Relaxed structures from a DFT study of F on O's site next to interstitial F in ZrO2 (P21/c)

They can include metastable forms and reference structures, such as a clean host or a free molecule. Learned potentials proposed many of the starting structures, and made any amorphous part.

A periodic cell (F2O95Zr48, charge +1, net moment 1 μB), relaxed in r2SCAN:
145
Lattice="-4.2817 -10.4501 -5.2588 4.2817 -10.4501 5.2588 -11.1779 5.2251 5.2588" pbc="T T T"
Zr -3.383 -10.22 -3.735
O -4.963 -9.104 -2.735
O -4.481 -11.796 -2.514
O -4.475 -6.561 -2.522
O -2.628 -14.802 -1.819
O -7.79 -9.568 -1.816
O -2.626 -9.57 -1.826
O -2.619 -4.346 -1.815
Zr -6.037 -10.683 -1.534
Zr -6.052 -5.396 -1.543
Zr -3.816 -13.289 -1.108
Zr -9.082 -8.105 -1.142
Zr -3.806 -8.042 -1.116
O -7.083 -7.333 -1.132
O -2.086 -17.41 -0.817
O -7.247 -12.18 -0.825
O -2.092 -12.186 -0.813
O -12.373 -6.976 -0.817
O -2.077 -6.966 -0.822
O -0.242 -19.62 -0.104
O -5.405 -14.401 -0.124
O -0.229 -14.396 -0.116
O -10.57 -9.206 -0.115
O -5.393 -9.191 -0.096
O -0.227 -9.182 -0.134
O -10.543 -3.973 -0.12
O -0.237 -3.96 -0.111
O -5.353 -3.932 -0.125
O -4.915 -11.717 0.109
O -10.041 -6.513 0.118
O -4.886 -6.529 0.095
F -7.274 -5.706 0.253
O -3.073 -13.928 0.801
O -8.219 -8.701 0.753
O -3.056 -8.726 0.803
O -13.365 -3.483 0.81
O -3.059 -3.494 0.83
O -8.267 -3.438 0.845
Zr -6.456 -7.699 1.037
Zr -1.344 -18.055 1.109
Zr -6.491 -12.838 1.102
Zr -1.336 -12.848 1.103
Zr -11.658 -7.616 1.123
Zr -1.335 -7.623 1.095
Zr -11.645 -2.382 1.096
Zr -6.493 -2.398 1.103
Zr -1.333 -2.396 1.108
Zr 0.906 -15.461 1.528
Zr -4.258 -15.445 1.505
Zr -9.407 -10.225 1.528
Zr -4.231 -10.242 1.526
Zr 0.906 -10.238 1.535
Zr -9.432 -4.988 1.499
Zr -4.267 -5.01 1.512
Zr 0.897 -5.013 1.525
Zr -4.252 0.215 1.502
O -2.507 -16.499 1.779
O -7.676 -11.309 1.808
O -2.519 -11.331 1.818
O -12.841 -6.099 1.807
O -2.547 -6.118 1.814
O -7.673 -0.871 1.808
O -2.527 -0.871 1.822
F -7.989 -6.554 2.198
O -5.837 -14.327 2.509
O -0.684 -14.345 2.524
O -10.975 -9.102 2.514
O -5.822 -9.091 2.49
O -0.672 -9.112 2.504
O -10.954 -3.901 2.48
O -5.87 -3.904 2.508
O -0.68 -3.889 2.515
O -5.845 1.33 2.509
O -5.346 -17.029 2.741
O -10.494 -11.78 2.747
O -5.352 -11.787 2.742
O -5.481 -6.551 2.705
O -0.206 -6.57 2.737
O -10.498 -1.362 2.741
O -5.348 -1.353 2.741
O -0.198 -11.804 2.751
O -10.538 -6.56 2.757
O -3.503 -14.778 3.404
O -3.509 -9.578 3.446
O -8.628 -9.524 3.421
O -8.613 -4.372 3.374
O -3.53 -4.364 3.44
O -8.655 0.865 3.445
O -8.65 -14.798 3.452
O 1.653 -9.563 3.451
Zr -6.928 -15.895 3.727
Zr -12.076 -10.663 3.736
Zr -6.931 -10.663 3.73
Zr -1.768 -10.673 3.733
Zr -12.092 -5.452 3.738
Zr -1.782 -5.443 3.72
Zr -12.066 -0.224 3.733
Zr -6.947 -0.25 3.729
Zr -6.907 -5.436 3.837
Zr -4.691 -13.269 4.147
Zr -4.699 -8.058 4.148
Zr -9.83 -2.856 4.141
Zr -9.848 -13.273 4.162
Zr 0.485 -13.279 4.159
Zr -9.829 -8.036 4.172
Zr 0.467 -8.05 4.15
Zr -4.685 -2.83 4.152
Zr -9.835 2.39 4.163
O -8.116 -12.172 4.44
O -2.956 -12.198 4.44
O -2.985 -6.955 4.436
O -8.11 -1.764 4.44
O 2.194 -12.175 4.475
O -8.154 -6.879 4.593
O -6.268 -9.171 5.132
O -1.116 -9.176 5.136
O -6.258 -3.964 5.163
O -10.937 -11.715 5.372
O -5.79 -11.712 5.367
O -0.635 -11.709 5.374
O -10.948 -6.494 5.39
O -5.769 -6.495 5.391
O -0.649 -6.489 5.361
O -10.924 -1.28 5.368
O -5.789 -1.278 5.378
O -10.931 3.958 5.38
O -9.062 -3.532 6.043
O -9.08 -8.731 6.077
O -3.943 -8.713 6.059
O 1.204 -8.7 6.083
O -3.938 -3.479 6.074
O -9.092 1.736 6.08
Zr -2.218 -7.616 6.34
Zr -7.366 -7.615 6.402
Zr -7.363 -2.39 6.375
Zr -5.124 -10.231 6.78
Zr -5.111 -4.998 6.808
O -8.543 -11.329 7.075
O -8.564 -6.123 7.14
O -3.389 -6.097 7.072
O -8.551 -0.886 7.074
O -6.69 -9.119 7.782
O -6.697 -3.873 7.784
O -6.213 -6.567 8.019
Zr -7.795 -5.441 9.012

A periodic cell (F2O95Zr48), relaxed in r2SCAN:
145
Lattice="-4.2817 -10.4501 -5.2588 4.2817 -10.4501 5.2588 -11.1779 5.2251 5.2588" pbc="T T T"
Zr -3.385 -10.223 -3.731
O -4.969 -9.106 -2.735
O -4.48 -11.799 -2.511
O -4.486 -6.558 -2.507
O -2.627 -14.8 -1.814
O -7.847 -9.698 -1.818
O -2.625 -9.563 -1.831
O -2.613 -4.345 -1.813
Zr -6.062 -10.676 -1.536
Zr -6.118 -5.45 -1.464
Zr -8.961 -8.098 -1.164
Zr -3.82 -13.282 -1.102
Zr -3.822 -8.043 -1.115
O -7.114 -7.226 -1.052
O -2.09 -17.401 -0.803
O -7.229 -12.225 -0.837
O -2.094 -12.186 -0.813
O -12.37 -6.968 -0.812
O -2.076 -6.968 -0.822
O -0.243 -19.62 -0.098
O -5.401 -14.407 -0.122
O -0.227 -14.391 -0.122
O -10.551 -9.193 -0.124
O -5.395 -9.185 -0.105
O -0.218 -9.179 -0.144
O -10.546 -3.978 -0.123
O -0.229 -3.964 -0.11
O -5.347 -3.922 -0.122
O -4.921 -11.713 0.112
O -10.009 -6.508 0.115
O -4.862 -6.525 0.11
F -7.165 -5.512 0.612
O -8.194 -8.76 0.728
O -3.083 -13.916 0.825
O -3.051 -8.727 0.8
O -13.363 -3.485 0.812
O -3.057 -3.498 0.831
O -8.335 -3.335 0.872
Zr -6.503 -7.643 1.005
Zr -1.355 -18.043 1.131
Zr -6.494 -12.841 1.099
Zr -1.338 -12.846 1.113
Zr -11.634 -7.614 1.11
Zr -1.336 -7.619 1.088
Zr -11.64 -2.386 1.097
Zr -6.503 -2.396 1.105
Zr -1.333 -2.401 1.107
Zr 0.888 -15.457 1.542
Zr -4.259 -15.449 1.519
Zr -9.41 -10.224 1.513
Zr -4.25 -10.226 1.52
Zr 0.905 -10.237 1.532
Zr -9.379 -4.993 1.48
Zr -4.277 -5.004 1.515
Zr 0.902 -5.011 1.526
Zr -4.252 0.202 1.506
O -2.513 -16.487 1.797
O -7.683 -11.32 1.807
O -2.522 -11.321 1.815
O -12.844 -6.103 1.802
O -2.544 -6.114 1.812
O -2.508 -0.868 1.794
O -7.655 -0.833 1.792
F -8.063 -6.725 2.261
O -5.841 -14.32 2.508
O -0.685 -14.334 2.523
O -10.973 -9.103 2.507
O -5.825 -9.079 2.484
O -0.668 -9.109 2.496
O -10.932 -3.904 2.475
O -5.858 -3.884 2.524
O -0.676 -3.892 2.516
O -5.836 1.342 2.491
O -5.345 -17.023 2.728
O -10.498 -11.783 2.75
O -5.357 -11.778 2.741
O -0.201 -6.57 2.736
O -5.486 -6.54 2.718
O -10.493 -1.361 2.738
O -5.359 -1.362 2.733
O -0.197 -11.793 2.751
O -10.55 -6.558 2.754
O -3.514 -9.575 3.447
O -8.632 -9.52 3.416
O -8.591 -4.392 3.353
O -3.531 -4.374 3.445
O -8.65 0.87 3.446
O -8.647 -14.8 3.456
O -3.547 -14.814 3.472
O 1.655 -9.554 3.453
Zr -6.91 -15.903 3.728
Zr -12.072 -10.662 3.74
Zr -6.934 -10.651 3.721
Zr -1.773 -10.67 3.727
Zr -12.092 -5.452 3.729
Zr -1.782 -5.445 3.72
Zr -12.067 -0.229 3.731
Zr -6.924 -0.222 3.725
Zr -6.9 -5.448 3.841
Zr -4.705 -8.056 4.14
Zr -9.818 -2.859 4.126
Zr -4.687 -2.833 4.149
Zr -9.846 -13.276 4.166
Zr -4.704 -13.251 4.151
Zr 0.472 -13.287 4.153
Zr -9.82 -8.028 4.168
Zr 0.467 -8.046 4.155
Zr -9.829 2.389 4.169
O -8.118 -12.171 4.44
O -2.952 -12.206 4.425
O -2.982 -6.959 4.43
O -8.1 -1.761 4.425
O 2.196 -12.183 4.47
O -8.169 -6.851 4.636
O -6.275 -9.16 5.131
O -1.115 -9.174 5.124
O -6.26 -3.974 5.165
O -10.942 -11.712 5.381
O -5.803 -11.693 5.36
O -0.642 -11.714 5.369
O -10.95 -6.49 5.391
O -5.769 -6.5 5.4
O -0.647 -6.486 5.361
O -10.915 -1.283 5.364
O -5.787 -1.282 5.375
O -10.93 3.955 5.382
O -9.051 -3.54 6.028
O -9.08 -8.736 6.078
O -3.949 -8.703 6.058
O 1.194 -8.686 6.1
O -3.944 -3.482 6.078
O -9.079 1.732 6.08
Zr -2.212 -7.619 6.342
Zr -7.37 -7.614 6.414
Zr -7.36 -2.391 6.369
Zr -5.119 -10.225 6.777
Zr -5.109 -5 6.815
O -8.548 -11.336 7.08
O -3.39 -6.101 7.075
O -8.553 -0.893 7.076
O -8.57 -6.123 7.156
O -6.687 -9.12 7.786
O -6.697 -3.873 7.786
O -6.215 -6.567 8.027
Zr -7.799 -5.443 9.021

A periodic cell (F2O95Zr48, charge -1, net moment 1 μB), relaxed in r2SCAN:
145
Lattice="-4.2817 -10.4501 -5.2588 4.2817 -10.4501 5.2588 -11.1779 5.2251 5.2588" pbc="T T T"
Zr -3.383 -10.226 -3.72
O -4.979 -9.107 -2.733
O -4.489 -11.804 -2.507
O -4.482 -6.563 -2.512
O -2.63 -14.805 -1.809
O -7.852 -9.717 -1.819
O -2.64 -9.57 -1.814
O -2.618 -4.352 -1.807
Zr -6.067 -10.678 -1.536
Zr -6.119 -5.458 -1.468
Zr -8.965 -8.096 -1.172
Zr -3.817 -13.28 -1.102
Zr -3.825 -8.045 -1.113
O -7.095 -7.251 -1.082
O -2.086 -17.409 -0.814
O -7.227 -12.234 -0.839
O -2.095 -12.191 -0.806
O -12.373 -6.952 -0.808
O -2.072 -6.975 -0.826
O -0.246 -19.618 -0.1
O -5.4 -14.409 -0.125
O -0.232 -14.392 -0.12
O -10.55 -9.208 -0.126
O -5.393 -9.193 -0.103
O -0.234 -9.178 -0.118
O -10.557 -3.95 -0.137
O -0.232 -3.96 -0.113
O -5.348 -3.927 -0.122
O -4.923 -11.716 0.116
O -9.954 -6.56 0.066
O -4.852 -6.529 0.106
F -7.147 -5.539 0.58
O -8.186 -8.775 0.72
O -3.086 -13.911 0.828
O -3.058 -8.719 0.813
O -13.371 -3.478 0.817
O -3.061 -3.493 0.834
O -8.337 -3.327 0.874
Zr -6.503 -7.645 0.996
Zr -1.354 -18.048 1.129
Zr -6.493 -12.844 1.1
Zr -1.338 -12.844 1.114
Zr -11.611 -7.58 1.098
Zr -1.333 -7.619 1.089
Zr -11.633 -2.398 1.103
Zr -6.522 -2.402 1.104
Zr -1.332 -2.402 1.105
Zr -4.258 -15.452 1.513
Zr 0.889 -15.462 1.543
Zr -9.412 -10.223 1.509
Zr -4.252 -10.226 1.524
Zr 0.9 -10.235 1.534
Zr -9.4 -5.033 1.499
Zr -4.285 -5.007 1.515
Zr 0.91 -5 1.52
Zr -4.256 0.198 1.507
O -2.507 -16.483 1.781
O -7.683 -11.327 1.808
O -2.52 -11.315 1.815
O -12.861 -6.101 1.824
O -2.543 -6.107 1.806
O -2.507 -0.866 1.784
O -7.652 -0.82 1.786
F -8.053 -6.754 2.258
O -5.84 -14.325 2.502
O -0.684 -14.335 2.524
O -10.967 -9.103 2.506
O -5.826 -9.079 2.484
O -0.672 -9.107 2.507
O -10.978 -3.893 2.509
O -5.866 -3.885 2.524
O -0.677 -3.892 2.513
O -5.838 1.345 2.489
O -5.341 -17.02 2.706
O -10.499 -11.788 2.749
O -5.357 -11.781 2.743
O -0.2 -6.572 2.732
O -5.485 -6.538 2.707
O -10.491 -1.354 2.736
O -5.362 -1.365 2.735
O -0.198 -11.794 2.753
O -10.542 -6.565 2.766
O -8.63 -9.527 3.417
O -8.63 -4.408 3.408
O -3.533 -4.376 3.443
O -8.649 0.873 3.448
O -8.645 -14.799 3.454
O -3.542 -14.824 3.463
O -3.52 -9.579 3.455
O 1.647 -9.566 3.465
Zr -6.897 -15.898 3.735
Zr -12.069 -10.66 3.735
Zr -6.933 -10.658 3.724
Zr -1.775 -10.67 3.732
Zr -12.089 -5.445 3.73
Zr -1.781 -5.444 3.712
Zr -12.066 -0.23 3.729
Zr -6.924 -0.225 3.728
Zr -6.924 -5.439 3.83
Zr -4.714 -8.047 4.136
Zr -9.828 -2.864 4.127
Zr -4.693 -2.837 4.149
Zr -9.843 -13.279 4.168
Zr -4.702 -13.265 4.161
Zr 0.468 -13.288 4.156
Zr -9.822 -8.036 4.167
Zr 0.465 -8.046 4.155
Zr -9.826 2.392 4.176
O -8.121 -12.17 4.442
O -2.947 -12.211 4.419
O -2.981 -6.96 4.423
O -8.094 -1.767 4.421
O 2.199 -12.191 4.461
O -8.17 -6.867 4.634
O -6.278 -9.158 5.13
O -1.119 -9.174 5.127
O -6.268 -3.973 5.168
O -10.942 -11.711 5.379
O -5.804 -11.687 5.361
O -0.641 -11.715 5.368
O -10.95 -6.493 5.396
O -5.766 -6.501 5.395
O -0.646 -6.486 5.35
O -10.92 -1.272 5.364
O -5.782 -1.287 5.377
O -10.931 3.959 5.381
O -9.083 -8.738 6.085
O -3.955 -8.695 6.059
O 1.189 -8.682 6.103
O -9.068 -3.519 6.055
O -3.945 -3.487 6.076
O -9.082 1.748 6.084
Zr -2.215 -7.617 6.339
Zr -7.37 -7.612 6.411
Zr -7.361 -2.393 6.368
Zr -5.122 -10.222 6.776
Zr -5.111 -5.004 6.814
O -8.546 -11.334 7.079
O -3.392 -6.101 7.077
O -8.544 -0.88 7.069
O -8.567 -6.116 7.15
O -6.689 -9.117 7.787
O -6.7 -3.876 7.787
O -6.215 -6.566 8.025
Zr -7.799 -5.443 9.022
